Relaxed structures from a DFT study of H2S adsorbed on β-Si3N4(10-10) with 4.5 NH2 and 4.5 NH per nm²

They can include metastable forms and reference structures, such as a clean host or a free molecule. Learned potentials proposed many of the starting structures, and made any amorphous part.

A slab (H32N54SSi36), relaxed in r2SCAN+rVV10 with the first 48 atoms held:
123
Lattice="11.5584 0 0 -1.5723 11.451 0 0 0 26" pbc="T T F"
H 10.957 0.417 5
H 8.768 2.325 5
H 6.58 4.234 5
H 4.391 6.143 5
H 2.203 8.051 5
H 0.014 9.96 5
H 4.838 0.961 6.159
H 2.649 2.869 6.159
H 0.461 4.778 6.159
H 9.831 6.686 6.159
H 7.642 8.595 6.159
H 5.454 10.504 6.159
Si 10.872 0.317 6.477
Si 8.683 2.225 6.477
Si 6.495 4.134 6.477
Si 4.306 6.042 6.477
Si 2.118 7.951 6.477
Si -0.071 9.859 6.477
N 5.232 0.477 6.955
N 9.247 0.663 6.975
N 3.044 2.386 6.955
N 7.058 2.571 6.975
N 0.855 4.294 6.955
N 4.87 4.48 6.975
N 10.225 6.203 6.955
N 2.681 6.388 6.975
N 8.037 8.111 6.955
N 0.493 8.297 6.975
N 5.848 10.02 6.955
N 9.863 10.205 6.975
N 0.355 1.511 7.179
N 9.725 3.42 7.179
N 7.536 5.328 7.179
N 5.348 7.237 7.179
N 3.159 9.145 7.179
N 0.971 11.054 7.179
Si 1.998 1.187 7.629
Si -0.191 3.095 7.629
Si 9.18 5.003 7.629
Si 6.991 6.912 7.629
Si 4.803 8.82 7.629
Si 2.614 10.729 7.629
Si 6.138 1.516 7.997
Si 3.95 3.425 7.997
Si 1.761 5.333 7.997
Si -0.427 7.242 7.997
Si 8.943 9.15 7.997
Si 6.754 11.059 7.997
N 7.255 0.606 8.939
N 5.061 2.505 8.945
N 2.873 4.414 8.948
N 0.685 6.325 8.945
N 10.055 8.234 8.945
N 7.867 10.141 8.943
N 2.111 1.259 9.355
N -0.07 3.172 9.359
N 9.305 5.082 9.36
N 7.12 6.994 9.359
N 4.932 8.906 9.36
N 2.745 10.82 9.36
Si 3.236 0.346 10.31
Si 1.048 2.25 10.31
Si 10.421 4.16 10.313
Si 8.235 6.069 10.312
Si 6.046 7.976 10.306
Si 3.853 9.893 10.31
Si 7.371 0.731 10.664
Si 5.183 2.635 10.671
Si 2.994 4.542 10.676
Si 0.806 6.454 10.673
Si 10.178 8.363 10.671
Si 7.995 10.272 10.665
N 9.005 0.393 11.134
N 6.819 2.303 11.137
N 2.439 6.118 11.15
N 0.251 8.03 11.146
N 9.624 9.939 11.145
N 4.628 4.208 11.158
N 4.153 1.417 11.277
N 1.946 3.332 11.3
N -0.241 5.244 11.305
N 9.131 7.152 11.307
N 6.948 9.058 11.309
N 4.802 10.931 11.325
N 0.158 1.217 11.384
N 9.531 3.121 11.382
N 7.341 5.029 11.374
N 5.152 6.94 11.367
N 2.961 8.848 11.365
N 0.776 10.761 11.378
Si 10.084 1.542 11.849
Si 5.712 5.368 11.85
Si 3.522 7.275 11.849
Si 7.899 3.453 11.852
Si 1.335 9.184 11.854
H 5.405 10.325 11.885
Si -0.853 11.091 11.858
H 9.499 6.706 12.137
H 7.347 8.589 12.114
H 2.22 2.95 12.195
H 0.107 4.812 12.151
H 4.223 1.204 12.266
H 4.099 11.376 13.123
N 10.01 1.256 13.551
N 7.817 3.197 13.564
N 5.67 5.125 13.562
N 3.477 7.018 13.556
N 1.287 8.913 13.558
N -0.896 10.826 13.563
H 9.085 1.405 13.938
H 6.942 3.569 13.932
H 4.753 5.338 13.944
H 2.565 7.249 13.939
H 0.377 9.137 13.948
H 9.762 11.068 13.964
H 10.677 1.779 14.105
H 8.581 3.613 14.083
H 6.348 5.685 14.067
H 4.171 7.55 14.07
H 1.989 9.42 14.085
H -0.168 11.303 14.081
H 6.281 1.321 14.32
S 5.371 0.328 14.398

A slab (H32N54SSi36), relaxed in r2SCAN+rVV10 with the first 48 atoms held:
123
Lattice="11.5584 0 0 -1.5723 11.451 0 0 0 26" pbc="T T F"
H 10.957 0.417 5
H 8.768 2.325 5
H 6.58 4.234 5
H 4.391 6.143 5
H 2.203 8.051 5
H 0.014 9.96 5
H 4.838 0.961 6.159
H 2.649 2.869 6.159
H 0.461 4.778 6.159
H 9.831 6.686 6.159
H 7.642 8.595 6.159
H 5.454 10.504 6.159
Si 10.872 0.317 6.477
Si 8.683 2.225 6.477
Si 6.495 4.134 6.477
Si 4.306 6.042 6.477
Si 2.118 7.951 6.477
Si -0.071 9.859 6.477
N 5.232 0.477 6.955
N 9.247 0.663 6.975
N 3.044 2.386 6.955
N 7.058 2.571 6.975
N 0.855 4.294 6.955
N 4.87 4.48 6.975
N 10.225 6.203 6.955
N 2.681 6.388 6.975
N 8.037 8.111 6.955
N 0.493 8.297 6.975
N 5.848 10.02 6.955
N 9.863 10.205 6.975
N 0.355 1.511 7.179
N 9.725 3.42 7.179
N 7.536 5.328 7.179
N 5.348 7.237 7.179
N 3.159 9.145 7.179
N 0.971 11.054 7.179
Si 1.998 1.187 7.629
Si -0.191 3.095 7.629
Si 9.18 5.003 7.629
Si 6.991 6.912 7.629
Si 4.803 8.82 7.629
Si 2.614 10.729 7.629
Si 6.138 1.516 7.997
Si 3.95 3.425 7.997
Si 1.761 5.333 7.997
Si -0.427 7.242 7.997
Si 8.943 9.15 7.997
Si 6.754 11.059 7.997
N 7.251 0.599 8.942
N 5.067 2.515 8.94
N 2.871 4.412 8.947
N 0.684 6.323 8.947
N 10.056 8.233 8.945
N 7.866 10.142 8.944
N 2.129 1.278 9.36
N -0.077 3.168 9.355
N 9.301 5.081 9.358
N 7.118 6.992 9.359
N 4.932 8.903 9.358
N 2.744 10.816 9.362
Si 3.237 0.352 10.312
Si 1.046 2.253 10.308
Si 10.418 4.158 10.309
Si 8.233 6.069 10.311
Si 6.047 7.978 10.311
Si 3.858 9.884 10.307
Si 7.38 0.731 10.665
Si 5.186 2.642 10.665
Si 2.995 4.545 10.672
Si 0.806 6.452 10.674
Si 10.177 8.361 10.672
Si 7.988 10.271 10.67
N 9.008 0.397 11.143
N 6.819 2.303 11.131
N 4.629 4.211 11.143
N 9.62 9.936 11.144
N 2.439 6.117 11.152
N 0.252 8.027 11.152
N 4.19 1.389 11.329
N 1.968 3.32 11.279
N -0.241 5.241 11.295
N 9.129 7.153 11.304
N 6.941 9.062 11.307
N 4.76 10.967 11.311
N 0.16 1.219 11.378
N 9.53 3.126 11.384
N 7.344 5.031 11.379
N 5.153 6.938 11.372
N 2.965 8.847 11.367
N 0.77 10.757 11.363
Si 1.336 9.186 11.849
Si -0.858 11.09 11.849
H 4.805 0.776 11.87
Si 10.089 1.549 11.86
Si 7.896 3.452 11.851
Si 5.712 5.363 11.853
Si 3.524 7.272 11.851
H 7.312 8.612 12.134
H 5.172 10.49 12.104
H 0.005 4.879 12.206
H 9.468 6.726 12.155
H 2.024 3.087 12.261
H 3.574 1.872 13.147
N 10.041 1.282 13.563
N 7.828 3.157 13.551
N 5.663 5.097 13.554
N 3.471 7.009 13.556
N 1.299 8.944 13.56
N -0.917 10.814 13.554
H 6.902 3.326 13.933
H 9.702 10.958 13.912
H 9.148 1.55 13.965
H 4.758 5.304 13.963
H 2.567 7.244 13.953
H 0.411 9.245 13.955
H 10.788 1.723 14.086
H 8.496 3.684 14.101
H 6.38 5.573 14.088
H 4.189 7.49 14.084
H 2.047 9.413 14.058
H -0.304 11.441 14.069
S 3.254 2.044 14.472
H 3.433 0.737 14.72

A slab (H32N54SSi36), relaxed in r2SCAN+rVV10 with the first 48 atoms held:
123
Lattice="11.5584 0 0 -1.5723 11.451 0 0 0 26" pbc="T T F"
H 10.957 0.417 5
H 8.768 2.325 5
H 6.58 4.234 5
H 4.391 6.143 5
H 2.203 8.051 5
H 0.014 9.96 5
H 4.838 0.961 6.159
H 2.649 2.869 6.159
H 0.461 4.778 6.159
H 9.831 6.686 6.159
H 7.642 8.595 6.159
H 5.454 10.504 6.159
Si 10.872 0.317 6.477
Si 8.683 2.225 6.477
Si 6.495 4.134 6.477
Si 4.306 6.042 6.477
Si 2.118 7.951 6.477
Si -0.071 9.859 6.477
N 5.232 0.477 6.955
N 9.247 0.663 6.975
N 3.044 2.386 6.955
N 7.058 2.571 6.975
N 0.855 4.294 6.955
N 4.87 4.48 6.975
N 10.225 6.203 6.955
N 2.681 6.388 6.975
N 8.037 8.111 6.955
N 0.493 8.297 6.975
N 5.848 10.02 6.955
N 9.863 10.205 6.975
N 0.355 1.511 7.179
N 9.725 3.42 7.179
N 7.536 5.328 7.179
N 5.348 7.237 7.179
N 3.159 9.145 7.179
N 0.971 11.054 7.179
Si 1.998 1.187 7.629
Si -0.191 3.095 7.629
Si 9.18 5.003 7.629
Si 6.991 6.912 7.629
Si 4.803 8.82 7.629
Si 2.614 10.729 7.629
Si 6.138 1.516 7.997
Si 3.95 3.425 7.997
Si 1.761 5.333 7.997
Si -0.427 7.242 7.997
Si 8.943 9.15 7.997
Si 6.754 11.059 7.997
N 7.249 0.598 8.947
N 5.063 2.508 8.947
N 2.874 4.417 8.945
N 0.685 6.326 8.945
N 10.055 8.234 8.945
N 7.868 10.144 8.941
N 2.123 1.267 9.359
N -0.063 3.175 9.36
N 9.309 5.085 9.358
N 7.119 6.994 9.357
N 4.931 8.906 9.357
N 2.736 10.807 9.357
Si 3.241 0.344 10.31
Si 1.054 2.254 10.311
Si 10.425 4.164 10.309
Si 8.235 6.072 10.307
Si 6.046 7.982 10.309
Si 3.857 9.888 10.31
Si 7.369 0.722 10.673
Si 5.182 2.633 10.674
Si 2.994 4.545 10.672
Si 0.807 6.453 10.672
Si 10.177 8.358 10.67
Si 7.986 10.266 10.665
N 9.007 0.392 11.138
N 4.627 4.208 11.148
N 2.44 6.119 11.148
N 0.251 8.029 11.147
N 9.619 9.933 11.143
N 6.816 2.298 11.158
N 4.136 1.423 11.307
N 1.953 3.331 11.309
N -0.232 5.237 11.308
N 9.139 7.143 11.306
N 6.96 9.046 11.302
N 4.755 10.965 11.295
N 0.161 1.211 11.377
N 9.529 3.121 11.369
N 7.34 5.031 11.364
N 5.152 6.938 11.364
N 2.964 8.849 11.371
N 0.775 10.758 11.378
Si 10.088 1.547 11.839
Si 7.899 3.46 11.841
Si 5.71 5.366 11.844
Si 3.525 7.274 11.848
Si -0.858 11.084 11.842
Si 1.336 9.181 11.85
H 4.49 0.984 12.147
H 2.336 2.874 12.127
H 0.151 4.779 12.125
H 9.514 6.69 12.13
H 7.361 8.569 12.1
H 4.99 10.616 12.217
N -0.923 10.809 13.548
N 9.993 1.297 13.556
N 7.864 3.227 13.56
N 5.663 5.11 13.554
N 3.482 7.016 13.557
N 1.295 8.922 13.559
H 9.145 1.734 13.921
H 6.941 3.436 13.934
H 4.752 5.356 13.931
H 2.571 7.247 13.944
H 7.229 10.922 13.911
H 9.71 10.907 13.947
H 8.525 3.822 14.049
H 0.393 9.174 13.952
H 10.788 1.651 14.075
H 6.358 5.647 14.062
H 4.182 7.55 14.061
H 2.017 9.418 14.068
H -0.272 11.352 14.102
S 6.41 9.954 14.398
H 6.372 10.535 15.609
